Relaxed point defects in Ti2NbC2 (C2/c)

Each is one defect in a periodic cell, named by the atoms that it adds and removes. Nearby atoms may have rearranged, and its site needn't be the most stable one. Unless it was free, the lattice is the bulk crystal's, which may come from another functional.

N in place of one C atom (C31NNb16Ti32), relaxed in PBEsol:
80
Lattice="-10.6145 0 0.0077 3.4439 0 -10.0639 3.5853 -9.1742 5.0281" pbc="T T T"
Ti -2.305 -2.281 -8.796
Nb -4.948 -0.635 -8.806
Nb 0.365 -0.644 -8.806
C -1.374 -3.794 -7.554
C 3.933 -3.796 -7.558
C -6.727 -0.793 -7.537
C -1.419 -0.792 -7.537
Ti -0.501 -5.218 -6.289
Ti 4.806 -5.218 -6.291
Nb -3.155 -3.947 -6.285
Nb 2.152 -3.943 -6.289
Ti -5.799 -2.302 -6.295
Ti -0.508 -2.304 -6.283
Ti -3.156 -0.63 -6.288
Ti 2.156 -0.633 -6.294
N -2.295 -8.377 -5.026
C 3.026 -8.383 -5.023
C -2.236 -5.389 -5.038
C 3.072 -5.379 -5.042
C -4.937 -3.792 -5.019
C 0.37 -3.794 -5.022
C -4.89 -0.791 -5.035
C 0.421 -0.791 -5.04
Ti -4.003 -8.548 -3.776
Ti 1.294 -8.542 -3.774
Ti -1.368 -6.88 -3.785
Ti 3.947 -6.869 -3.775
Nb -4.018 -5.224 -3.769
Nb 1.29 -5.231 -3.775
Ti -6.671 -3.952 -3.769
Ti -1.363 -3.961 -3.773
Ti -4.01 -2.28 -3.774
Ti 1.282 -2.282 -3.765
Nb -6.674 -0.643 -3.764
Nb -1.361 -0.641 -3.771
C -0.443 -8.379 -2.527
C 4.873 -8.38 -2.533
C -5.798 -5.379 -2.502
C -0.494 -5.385 -2.51
C -3.095 -3.793 -2.522
C 2.21 -3.796 -2.525
C -8.455 -0.794 -2.498
C -3.144 -0.792 -2.503
Nb -2.223 -8.531 -1.255
Nb 3.088 -8.531 -1.262
Ti -4.876 -6.892 -1.256
Ti 0.429 -6.894 -1.26
Ti -2.225 -5.22 -1.257
Ti 3.083 -5.22 -1.26
Nb -4.877 -3.942 -1.253
Nb 0.428 -3.95 -1.26
Ti -2.212 -2.303 -1.261
Ti -4.88 -0.634 -1.252
Ti -7.542 -2.308 -1.245
Ti 0.441 -0.609 -1.245
C -4.004 -8.383 0.012
C 1.303 -8.381 0.008
C -3.957 -5.379 -0.005
C 1.35 -5.383 -0.01
C -6.659 -3.797 0.014
C -1.351 -3.795 0.01
C -6.608 -0.797 -0.003
C -1.295 -0.79 -0.009
Ti -0.419 -2.284 1.249
Ti -5.738 -8.541 1.259
Ti -0.435 -8.542 1.262
Ti -3.083 -6.869 1.259
Ti 2.224 -6.87 1.258
Nb -5.738 -5.23 1.263
Nb -0.43 -5.23 1.258
Ti -8.391 -3.957 1.265
Ti -3.085 -3.953 1.26
C -2.174 -8.38 2.515
C 3.149 -8.381 2.511
C -7.517 -5.384 2.534
C -2.211 -5.379 2.526
Nb -3.947 -8.539 3.783
Nb 1.36 -8.53 3.77
Ti -6.593 -6.895 3.784
Ti -1.291 -6.892 3.774
